Relaxed structures from a DFT study of B at the coincidence interface of Rh(111) with N-terminated WC-type TaN(0001)

They can include metastable forms and reference structures, such as a clean host or a free molecule. Learned potentials proposed many of the starting structures, and made any amorphous part.

A slab (BN52Rh96Ta39), relaxed in r2SCAN with the first 42 atoms held:
188
Lattice="10.7495 0 0 -5.3747 9.3093 0 0 0 33.78" pbc="T T F"
Ta 4.554 0.231 13.391
Ta 7.436 0.96 13.391
Ta -0.397 1.681 13.361
Ta 2.486 2.393 13.37
Ta 5.363 3.092 13.391
Ta 8.27 3.801 13.37
Ta 0.41 4.53 13.402
Ta 3.281 5.257 13.361
Ta 6.184 5.95 13.358
Ta -1.655 6.654 13.361
Ta 1.222 7.397 13.37
Ta 4.126 8.129 13.358
Ta -3.707 8.822 13.358
N 9.144 0.483 14.499
N 1.273 1.152 14.492
N 4.922 4.809 14.499
N -2.947 5.472 14.492
N 2.904 6.967 14.492
N 5.784 7.633 14.461
N -2.088 8.299 14.499
N 4.104 1.91 14.599
N 7.043 2.641 14.599
N -0.821 3.291 14.59
N 2.099 4.084 14.59
N -0.048 6.216 14.59
N 0.832 9.04 14.599
Rh 7.085 0.591 16.331
Rh 4.41 0.719 16.331
Rh 3.083 2.949 16.259
Rh 5.859 2.972 16.331
Rh 8.452 3.007 16.259
Rh 0.443 7.636 16.259
Rh 9.723 0.604 16.385
Rh 1.655 0.696 16.383
Rh 0.285 2.982 16.377
Rh 1.813 5.197 16.377
Rh 4.528 5.25 16.385
Rh -0.869 5.412 16.377
Rh 7.215 5.369 16.383
Rh 3.107 7.526 16.383
Rh 5.784 7.633 16.429
Rh -2.273 7.738 16.385
B 5.784 1.43 6.028
N 6.137 0.027 6.362
N 4.392 1.825 6.363
N 6.823 2.437 6.363
N 9.107 0.494 6.523
N 1.316 1.183 6.475
N -0.863 3.33 6.497
N 2.09 4.035 6.497
N 4.933 4.774 6.523
N -2.946 5.422 6.473
N -0.003 6.236 6.495
N 2.86 6.994 6.474
N 5.785 7.635 6.494
N -2.063 8.327 6.522
Ta -0.348 1.683 7.476
Ta 2.544 2.386 7.537
Ta 8.234 3.753 7.536
Ta 0.413 4.531 7.503
Ta 3.255 5.301 7.475
Ta 6.205 5.969 7.507
Ta -1.68 6.612 7.473
Ta 1.201 7.447 7.536
Ta 4.132 8.103 7.509
Ta -3.734 8.833 7.508
Ta 4.463 0.148 7.615
Ta 7.552 0.923 7.616
Ta 5.337 3.213 7.616
N 9.097 0.463 9.126
N 1.237 1.207 9.078
N 4.115 1.915 9.079
N 7.041 2.629 9.079
N -0.836 3.351 9.09
N 2.052 4.04 9.091
N 4.963 4.778 9.126
N -2.88 5.475 9.077
N 0.014 6.197 9.09
N 2.873 6.908 9.079
N 5.785 7.633 9.091
N -2.081 8.35 9.126
N 0.823 9.047 9.078
Ta 4.544 0.235 10.492
Ta 7.437 0.949 10.492
Ta -0.414 1.671 10.47
Ta 2.474 2.388 10.475
Ta 5.372 3.098 10.492
Ta 8.271 3.813 10.475
Ta 0.409 4.53 10.482
Ta 3.297 5.247 10.47
Ta 6.199 5.961 10.471
Ta -1.654 6.673 10.469
Ta 1.233 7.39 10.475
Ta 4.129 8.111 10.472
Ta -3.723 8.829 10.472
N 9.093 0.479 11.883
N 1.255 1.197 11.873
N 4.135 1.909 11.911
N 7.027 2.615 11.911
N -0.823 3.334 11.896
N 2.061 4.061 11.896
N 4.951 4.767 11.883
N -2.899 5.465 11.873
N -0.01 6.195 11.896
N 2.873 6.929 11.873
N 5.785 7.633 11.865
N -2.065 8.345 11.883
N 0.817 9.067 11.911
Rh 1.729 2.207 18.544
Rh 4.438 2.213 18.528
Rh 7.142 2.195 18.528
Rh -2.258 4.545 18.544
Rh 1.76 6.828 18.544
Rh 0.4 9.171 18.527
Rh -0.959 2.193 18.553
Rh 0.41 4.526 18.565
Rh 3.115 4.508 18.553
Rh 5.816 4.524 18.559
Rh 4.453 6.839 18.572
Rh -3.614 6.872 18.572
Rh -0.927 6.878 18.554
Rh -4.983 9.179 18.572
Rh -2.29 9.21 18.559
Rh 3.08 9.156 18.558
Rh 0.405 1.424 20.744
Rh 3.1 1.42 20.741
Rh 5.785 1.421 20.733
Rh 8.465 1.427 20.735
Rh 1.751 3.742 20.736
Rh 4.439 3.74 20.734
Rh 7.126 3.745 20.741
Rh -0.938 3.753 20.736
Rh -2.272 6.079 20.743
Rh 0.417 6.076 20.736
Rh 3.098 6.07 20.743
Rh -0.925 8.406 20.735
Rh 1.753 8.406 20.741
Rh 5.787 6.07 20.754
Rh -3.618 8.408 20.755
Rh 4.435 8.404 20.754
Rh 1.754 0.647 22.949
Rh 4.441 0.645 22.945
Rh 7.128 0.642 22.945
Rh 9.818 0.644 22.947
Rh 3.099 2.974 22.946
Rh 5.788 2.971 22.945
Rh 8.476 2.969 22.946
Rh 4.441 5.299 22.946
Rh 7.132 5.297 22.948
Rh -2.276 7.624 22.946
Rh 0.408 7.624 22.946
Rh 3.096 7.624 22.948
Rh 0.412 2.973 22.953
Rh -0.931 5.296 22.952
Rh 1.752 5.298 22.952
Rh 5.786 7.626 22.95
Rh -0.935 2.193 25.128
Rh 1.756 2.195 25.128
Rh 4.442 2.195 25.127
Rh 7.128 2.192 25.127
Rh -2.278 4.518 25.128
Rh 0.409 4.521 25.13
Rh 3.098 4.521 25.128
Rh 5.784 4.519 25.126
Rh -3.621 6.847 25.127
Rh -0.935 6.849 25.128
Rh 1.751 6.85 25.128
Rh 4.439 6.848 25.127
Rh -4.965 9.178 25.127
Rh -2.277 9.177 25.126
Rh 0.407 9.177 25.127
Rh 3.095 9.177 25.126
Rh 0.413 1.417 27.28
Rh 3.099 1.418 27.28
Rh 5.788 1.417 27.28
Rh 8.475 1.418 27.279
Rh -0.931 3.745 27.282
Rh 1.756 3.745 27.282
Rh 4.443 3.744 27.279
Rh 7.132 3.745 27.28
Rh -2.274 6.072 27.28
Rh 0.414 6.071 27.282
Rh 3.101 6.072 27.28
Rh 5.788 6.072 27.279
Rh -3.618 8.398 27.279
Rh -0.93 8.398 27.279
Rh 1.757 8.398 27.28
Rh 4.445 8.399 27.279

A slab (BN52Rh96Ta39), relaxed in r2SCAN with the first 42 atoms held:
188
Lattice="10.7495 0 0 -5.3747 9.3093 0 0 0 33.78" pbc="T T F"
Ta 4.554 0.231 13.391
Ta 7.436 0.96 13.391
Ta -0.397 1.681 13.361
Ta 2.486 2.393 13.37
Ta 5.363 3.092 13.391
Ta 8.27 3.801 13.37
Ta 0.41 4.53 13.402
Ta 3.281 5.257 13.361
Ta 6.184 5.95 13.358
Ta -1.655 6.654 13.361
Ta 1.222 7.397 13.37
Ta 4.126 8.129 13.358
Ta -3.707 8.822 13.358
N 9.144 0.483 14.499
N 1.273 1.152 14.492
N 4.922 4.809 14.499
N -2.947 5.472 14.492
N 2.904 6.967 14.492
N 5.784 7.633 14.461
N -2.088 8.299 14.499
N 4.104 1.91 14.599
N 7.043 2.641 14.599
N -0.821 3.291 14.59
N 2.099 4.084 14.59
N -0.048 6.216 14.59
N 0.832 9.04 14.599
Rh 7.085 0.591 16.331
Rh 4.41 0.719 16.331
Rh 3.083 2.949 16.259
Rh 5.859 2.972 16.331
Rh 8.452 3.007 16.259
Rh 0.443 7.636 16.259
Rh 9.723 0.604 16.385
Rh 1.655 0.696 16.383
Rh 0.285 2.982 16.377
Rh 1.813 5.197 16.377
Rh 4.528 5.25 16.385
Rh -0.869 5.412 16.377
Rh 7.215 5.369 16.383
Rh 3.107 7.526 16.383
Rh 5.784 7.633 16.429
Rh -2.273 7.738 16.385
N 9.09 0.481 6.506
N 1.235 1.196 6.505
N 4.129 1.912 6.512
N 7.023 2.629 6.512
N -0.832 3.346 6.51
N 2.061 4.06 6.51
N 4.956 4.776 6.506
N -2.899 5.493 6.505
N -0.004 6.209 6.51
N 2.889 6.925 6.505
N 5.783 7.641 6.499
N -2.072 8.358 6.506
N 0.822 9.074 6.512
Ta 4.545 0.234 7.522
Ta 7.437 0.954 7.522
Ta -0.419 1.67 7.516
Ta 2.474 2.383 7.52
Ta 5.368 3.099 7.522
Ta 8.264 3.819 7.52
Ta 0.409 4.532 7.526
Ta 3.301 5.247 7.517
Ta 6.196 5.965 7.511
Ta -1.656 6.68 7.517
Ta 1.237 7.396 7.52
Ta 4.13 8.114 7.511
Ta -3.725 8.829 7.511
N 9.09 0.477 9.094
N 1.241 1.191 9.093
N 4.134 1.903 9.101
N 7.023 2.618 9.101
N -0.828 3.338 9.1
N 2.061 4.053 9.1
N 4.954 4.764 9.094
N -2.897 5.48 9.093
N -0.003 6.197 9.1
N 2.886 6.918 9.093
N 5.785 7.633 9.087
N -2.065 8.348 9.094
N 0.822 9.067 9.101
Ta 4.545 0.234 10.485
Ta 7.437 0.95 10.485
Ta -0.413 1.668 10.476
Ta 2.48 2.384 10.48
Ta 5.371 3.097 10.485
Ta 8.266 3.811 10.48
Ta 0.41 4.53 10.49
Ta 3.3 5.248 10.476
Ta 6.196 5.959 10.468
Ta -1.658 6.674 10.476
Ta 1.233 7.396 10.48
Ta 4.129 8.114 10.468
Ta -3.721 8.827 10.468
N 9.09 0.48 11.883
N 1.254 1.194 11.875
N 4.136 1.909 11.909
N 7.026 2.614 11.909
N -0.822 3.335 11.899
N 2.061 4.061 11.899
N 4.952 4.764 11.883
N -2.901 5.467 11.876
N -0.01 6.194 11.899
N 2.876 6.93 11.876
N 5.784 7.633 11.864
N -2.064 8.347 11.883
N 0.817 9.068 11.909
Rh 1.729 2.21 18.544
Rh 4.439 2.216 18.528
Rh 7.141 2.197 18.527
Rh -2.258 4.546 18.544
Rh 1.759 6.831 18.544
Rh 0.4 9.175 18.527
Rh -0.959 2.196 18.553
Rh 0.41 4.529 18.565
Rh 3.115 4.51 18.553
Rh 5.816 4.526 18.559
Rh 4.453 6.842 18.571
Rh -3.614 6.874 18.571
Rh -0.926 6.881 18.553
Rh -4.982 9.181 18.571
Rh -2.289 9.213 18.559
Rh 3.079 9.159 18.559
Rh 0.405 1.431 20.739
Rh 3.099 1.426 20.742
Rh 5.785 1.425 20.737
Rh 8.466 1.432 20.735
Rh 1.75 3.747 20.737
Rh 4.439 3.744 20.735
Rh 7.128 3.75 20.741
Rh -0.936 3.758 20.737
Rh -2.27 6.082 20.739
Rh 0.417 6.079 20.737
Rh 3.096 6.073 20.739
Rh -0.925 8.409 20.735
Rh 1.753 8.409 20.741
Rh 4.435 8.409 20.75
Rh 5.788 6.073 20.75
Rh -3.616 8.413 20.751
Rh 1.764 0.653 22.941
Rh 9.808 0.65 22.938
Rh 3.099 2.98 22.946
Rh 8.477 2.974 22.946
Rh 4.445 5.295 22.938
Rh 7.128 5.293 22.94
Rh -2.27 7.638 22.938
Rh 0.408 7.629 22.945
Rh 3.091 7.638 22.939
Rh 5.786 7.631 22.929
Rh 7.126 0.648 22.95
Rh 4.442 0.652 22.95
Rh 0.412 2.979 22.952
Rh 5.788 2.974 22.95
Rh -0.931 5.301 22.952
Rh 1.752 5.303 22.952
Rh -0.937 2.201 25.136
Rh 1.758 2.204 25.136
Rh 4.443 2.199 25.126
Rh 7.126 2.197 25.126
Rh -2.276 4.521 25.135
Rh 0.41 4.527 25.127
Rh 3.098 4.524 25.135
Rh 5.785 4.52 25.147
Rh -3.562 6.819 25.087
Rh 4.382 6.821 25.087
Rh -0.931 6.856 25.136
Rh 1.748 6.857 25.135
Rh -4.965 9.249 25.088
Rh -2.272 9.185 25.148
Rh 0.408 9.184 25.126
Rh 3.092 9.185 25.146
B 5.788 7.628 26.383
Rh 3.107 1.448 27.287
Rh 5.788 1.423 27.28
Rh 8.467 1.445 27.285
Rh 0.413 1.453 27.305
Rh 4.429 3.732 27.286
Rh 7.15 3.733 27.287
Rh -0.925 3.753 27.29
Rh 1.753 3.754 27.29
Rh -2.247 6.064 27.305
Rh 0.415 6.073 27.291
Rh 3.078 6.065 27.304
Rh -0.906 8.399 27.286
Rh 1.735 8.4 27.287
Rh 5.791 5.953 27.489
Rh -3.509 8.467 27.488
Rh 4.339 8.469 27.487

A slab (BN52Rh96Ta39), relaxed in r2SCAN with the first 42 atoms held:
188
Lattice="10.7495 0 0 -5.3747 9.3093 0 0 0 33.78" pbc="T T F"
Ta 4.554 0.231 13.391
Ta 7.436 0.96 13.391
Ta -0.397 1.681 13.361
Ta 2.486 2.393 13.37
Ta 5.363 3.092 13.391
Ta 8.27 3.801 13.37
Ta 0.41 4.53 13.402
Ta 3.281 5.257 13.361
Ta 6.184 5.95 13.358
Ta -1.655 6.654 13.361
Ta 1.222 7.397 13.37
Ta 4.126 8.129 13.358
Ta -3.707 8.822 13.358
N 9.144 0.483 14.499
N 1.273 1.152 14.492
N 4.922 4.809 14.499
N -2.947 5.472 14.492
N 2.904 6.967 14.492
N 5.784 7.633 14.461
N -2.088 8.299 14.499
N 4.104 1.91 14.599
N 7.043 2.641 14.599
N -0.821 3.291 14.59
N 2.099 4.084 14.59
N -0.048 6.216 14.59
N 0.832 9.04 14.599
Rh 7.085 0.591 16.331
Rh 4.41 0.719 16.331
Rh 3.083 2.949 16.259
Rh 5.859 2.972 16.331
Rh 8.452 3.007 16.259
Rh 0.443 7.636 16.259
Rh 9.723 0.604 16.385
Rh 1.655 0.696 16.383
Rh 0.285 2.982 16.377
Rh 1.813 5.197 16.377
Rh 4.528 5.25 16.385
Rh -0.869 5.412 16.377
Rh 7.215 5.369 16.383
Rh 3.107 7.526 16.383
Rh 5.784 7.633 16.429
Rh -2.273 7.738 16.385
N 9.089 0.481 6.507
N 1.235 1.196 6.505
N 4.129 1.912 6.513
N 7.023 2.629 6.512
N -0.832 3.346 6.511
N 2.061 4.061 6.511
N 4.956 4.776 6.507
N -2.9 5.493 6.505
N -0.005 6.209 6.511
N 2.889 6.925 6.505
N 5.783 7.641 6.5
N -2.072 8.358 6.507
N 0.822 9.074 6.513
Ta 4.544 0.234 7.523
Ta 7.437 0.954 7.523
Ta -0.419 1.67 7.517
Ta 2.474 2.383 7.52
Ta 5.368 3.099 7.523
Ta 8.264 3.819 7.52
Ta 0.408 4.532 7.526
Ta 3.301 5.247 7.517
Ta 6.196 5.965 7.511
Ta -1.657 6.68 7.517
Ta 1.237 7.396 7.52
Ta 4.129 8.114 7.511
Ta -3.725 8.829 7.511
N 9.09 0.477 9.094
N 1.241 1.191 9.093
N 4.134 1.903 9.101
N 7.023 2.618 9.101
N -0.828 3.338 9.1
N 2.061 4.053 9.1
N 4.954 4.764 9.094
N -2.897 5.48 9.093
N -0.003 6.197 9.1
N 2.886 6.918 9.093
N 5.785 7.632 9.087
N -2.065 8.348 9.095
N 0.822 9.067 9.101
Ta 4.545 0.234 10.485
Ta 7.437 0.95 10.485
Ta -0.413 1.668 10.476
Ta 2.48 2.384 10.481
Ta 5.371 3.097 10.485
Ta 8.266 3.811 10.48
Ta 0.41 4.53 10.49
Ta 3.3 5.248 10.476
Ta 6.196 5.959 10.469
Ta -1.657 6.674 10.476
Ta 1.233 7.396 10.48
Ta 4.128 8.114 10.469
Ta -3.721 8.827 10.469
N 9.09 0.479 11.883
N 1.254 1.195 11.875
N 4.136 1.909 11.909
N 7.026 2.614 11.909
N -0.822 3.335 11.899
N 2.061 4.061 11.899
N 4.952 4.764 11.883
N -2.901 5.467 11.876
N -0.01 6.194 11.899
N 2.876 6.93 11.876
N 5.784 7.633 11.864
N -2.064 8.347 11.883
N 0.817 9.068 11.909
Rh 1.73 2.218 18.543
Rh 4.44 2.224 18.528
Rh 7.143 2.205 18.528
Rh -2.257 4.553 18.545
Rh 1.761 6.837 18.547
Rh 0.401 9.182 18.528
Rh -0.958 2.203 18.553
Rh 0.413 4.537 18.569
Rh 3.115 4.519 18.557
Rh 5.817 4.534 18.559
Rh 4.453 6.848 18.573
Rh -3.613 6.881 18.571
Rh -0.925 6.888 18.553
Rh -4.983 9.188 18.57
Rh -2.29 9.22 18.557
Rh 3.08 9.166 18.559
Rh 0.407 1.439 20.742
Rh 3.103 1.435 20.739
Rh 5.787 1.438 20.736
Rh 8.467 1.445 20.736
Rh -0.938 3.768 20.736
Rh 1.753 3.756 20.739
Rh 4.444 3.755 20.735
Rh 7.128 3.762 20.743
Rh -2.272 6.096 20.742
Rh 0.416 6.095 20.739
Rh 3.101 6.088 20.746
Rh -0.925 8.424 20.733
Rh 1.754 8.427 20.741
Rh 5.792 6.088 20.753
Rh -3.615 8.425 20.753
Rh 4.439 8.423 20.753
Rh 1.757 0.67 22.949
Rh 4.444 0.668 22.946
Rh 7.131 0.661 22.947
Rh 9.821 0.666 22.947
Rh 0.42 2.996 22.946
Rh 3.097 2.998 22.939
Rh 5.787 2.995 22.948
Rh 8.481 2.993 22.949
Rh -0.925 5.322 22.945
Rh 4.44 5.325 22.939
Rh 7.135 5.319 22.949
Rh -2.273 7.646 22.948
Rh 0.41 7.642 22.939
Rh 3.1 7.641 22.941
Rh 1.756 5.32 22.956
Rh 5.787 7.647 22.951
Rh -0.938 2.224 25.128
Rh 1.759 2.22 25.128
Rh 4.453 2.224 25.128
Rh 7.132 2.218 25.139
Rh -2.274 4.536 25.128
Rh 0.409 4.545 25.13
Rh 3.105 4.545 25.127
Rh 5.789 4.536 25.125
Rh -3.618 6.869 25.126
Rh -0.933 6.876 25.127
Rh 1.754 6.88 25.127
Rh 4.444 6.876 25.125
Rh -4.964 9.206 25.126
Rh -2.27 9.205 25.125
Rh 0.418 9.207 25.127
Rh 3.091 9.208 25.126
Rh 0.434 1.444 27.287
Rh 3.087 1.449 27.287
Rh 5.71 1.399 27.337
Rh 8.563 1.397 27.338
Rh -0.894 3.792 27.28
Rh 1.76 3.775 27.281
Rh 4.415 3.793 27.276
Rh 7.135 3.87 27.338
Rh -2.261 6.116 27.288
Rh 0.418 6.099 27.281
Rh 3.102 6.099 27.279
Rh 5.781 6.116 27.286
Rh -3.614 8.427 27.275
Rh -0.934 8.412 27.286
Rh 1.76 8.388 27.277
Rh 4.457 8.412 27.285
B 7.138 2.222 28.401

A slab (BN52Rh95Ta39), relaxed in r2SCAN with the first 42 atoms held:
187
Lattice="10.7495 0 0 -5.3747 9.3093 0 0 0 33.78" pbc="T T F"
Ta 4.554 0.231 13.391
Ta 7.436 0.96 13.391
Ta -0.397 1.681 13.361
Ta 2.486 2.393 13.37
Ta 5.363 3.092 13.391
Ta 8.27 3.801 13.37
Ta 0.41 4.53 13.402
Ta 3.281 5.257 13.361
Ta 6.184 5.95 13.358
Ta -1.655 6.654 13.361
Ta 1.222 7.397 13.37
Ta 4.126 8.129 13.358
Ta -3.707 8.822 13.358
N 9.144 0.483 14.499
N 1.273 1.152 14.492
N 4.922 4.809 14.499
N -2.947 5.472 14.492
N 2.904 6.967 14.492
N 5.784 7.633 14.461
N -2.088 8.299 14.499
N 4.104 1.91 14.599
N 7.043 2.641 14.599
N -0.821 3.291 14.59
N 2.099 4.084 14.59
N -0.048 6.216 14.59
N 0.832 9.04 14.599
Rh 7.085 0.591 16.331
Rh 4.41 0.719 16.331
Rh 3.083 2.949 16.259
Rh 5.859 2.972 16.331
Rh 8.452 3.007 16.259
Rh 0.443 7.636 16.259
Rh 9.723 0.604 16.385
Rh 1.655 0.696 16.383
Rh 0.285 2.982 16.377
Rh 1.813 5.197 16.377
Rh 4.528 5.25 16.385
Rh -0.869 5.412 16.377
Rh 7.215 5.369 16.383
Rh 3.107 7.526 16.383
Rh 5.784 7.633 16.429
Rh -2.273 7.738 16.385
N 9.09 0.481 6.506
N 1.235 1.196 6.505
N 4.129 1.912 6.512
N 7.023 2.629 6.512
N -0.832 3.346 6.51
N 2.062 4.061 6.51
N 4.956 4.776 6.506
N -2.899 5.494 6.505
N -0.004 6.209 6.51
N 2.889 6.926 6.505
N 5.783 7.641 6.499
N -2.072 8.358 6.506
N 0.822 9.074 6.512
Ta 4.545 0.235 7.522
Ta 7.437 0.954 7.522
Ta -0.419 1.671 7.516
Ta 2.474 2.383 7.52
Ta 5.368 3.099 7.522
Ta 8.264 3.819 7.52
Ta 0.408 4.532 7.526
Ta 3.301 5.247 7.517
Ta 6.196 5.965 7.511
Ta -1.656 6.68 7.517
Ta 1.237 7.396 7.52
Ta 4.13 8.114 7.511
Ta -3.725 8.829 7.511
N 9.09 0.477 9.094
N 1.241 1.191 9.093
N 4.134 1.904 9.101
N 7.023 2.618 9.101
N -0.828 3.338 9.1
N 2.061 4.053 9.1
N 4.954 4.764 9.094
N -2.897 5.48 9.093
N -0.003 6.198 9.1
N 2.886 6.918 9.093
N 5.785 7.633 9.087
N -2.065 8.348 9.094
N 0.822 9.067 9.101
Ta 4.545 0.234 10.485
Ta 7.437 0.951 10.485
Ta -0.413 1.668 10.476
Ta 2.48 2.384 10.48
Ta 5.371 3.097 10.485
Ta 8.266 3.811 10.48
Ta 0.41 4.53 10.49
Ta 3.3 5.249 10.476
Ta 6.196 5.959 10.468
Ta -1.657 6.674 10.476
Ta 1.233 7.396 10.48
Ta 4.129 8.114 10.468
Ta -3.72 8.827 10.468
N 9.09 0.48 11.883
N 1.254 1.194 11.875
N 4.136 1.909 11.909
N 7.026 2.614 11.909
N -0.822 3.335 11.899
N 2.061 4.061 11.899
N 4.952 4.764 11.883
N -2.901 5.467 11.876
N -0.01 6.194 11.899
N 2.876 6.93 11.876
N 5.784 7.633 11.864
N -2.064 8.347 11.883
N 0.817 9.068 11.909
Rh 1.728 2.211 18.543
Rh 4.437 2.217 18.526
Rh 7.141 2.198 18.54
Rh -2.256 4.549 18.543
Rh 1.76 6.831 18.542
Rh 0.4 9.174 18.527
Rh -0.959 2.197 18.552
Rh 0.41 4.53 18.564
Rh 3.116 4.511 18.551
Rh 5.816 4.527 18.558
Rh 4.453 6.841 18.57
Rh -3.614 6.875 18.571
Rh -0.927 6.883 18.551
Rh -4.983 9.182 18.571
Rh -2.29 9.213 18.558
Rh 3.08 9.16 18.558
Rh 0.41 1.429 20.741
Rh 3.1 1.426 20.738
Rh 5.787 1.425 20.73
Rh 8.474 1.428 20.745
Rh 1.752 3.748 20.734
Rh 4.44 3.745 20.73
Rh 7.128 3.748 20.738
Rh -0.935 3.76 20.736
Rh -2.27 6.085 20.741
Rh 0.419 6.081 20.734
Rh 3.099 6.075 20.74
Rh -0.925 8.41 20.733
Rh 1.755 8.409 20.74
Rh 5.787 6.077 20.751
Rh -3.618 8.414 20.757
Rh 4.439 8.406 20.752
Rh 4.456 0.655 22.922
Rh 9.816 0.653 22.938
Rh 0.414 2.98 22.948
Rh 3.101 2.978 22.942
Rh 5.786 2.98 22.948
Rh 1.754 5.305 22.948
Rh 4.445 5.308 22.942
Rh 7.139 5.289 22.924
Rh -2.275 7.631 22.937
Rh 3.097 7.63 22.943
Rh 1.755 0.649 22.952
Rh 7.129 0.647 22.951
Rh 8.478 2.976 22.952
Rh -0.936 5.307 22.956
Rh 0.403 7.634 22.95
Rh 5.791 7.635 22.953
Rh -0.932 2.194 25.115
Rh 1.75 2.208 25.129
Rh 4.441 2.195 25.116
Rh 7.129 2.2 25.127
Rh -2.279 4.524 25.124
Rh 0.405 4.536 25.13
Rh 3.099 4.531 25.117
Rh 5.792 4.533 25.115
Rh -3.662 6.867 25.148
Rh -0.936 6.859 25.13
Rh 1.744 6.861 25.128
Rh 4.434 6.862 25.127
Rh -2.306 9.217 25.148
Rh 0.409 9.188 25.123
Rh 3.102 9.187 25.114
Rh -4.962 9.185 25.163
B -2.727 7.894 26.669
Rh 0.409 1.445 27.265
Rh 5.788 1.425 27.274
Rh 8.484 1.423 27.273
Rh 3.111 1.478 27.28
Rh -0.906 3.725 27.277
Rh 1.756 3.76 27.284
Rh 4.445 3.754 27.277
Rh 7.134 3.755 27.274
Rh 5.752 6.05 27.277
Rh 0.423 6.075 27.291
Rh 3.098 6.079 27.282
Rh -0.88 8.442 27.35
Rh 1.796 8.4 27.276
Rh 4.426 8.404 27.264
Rh -2.278 6.02 27.352
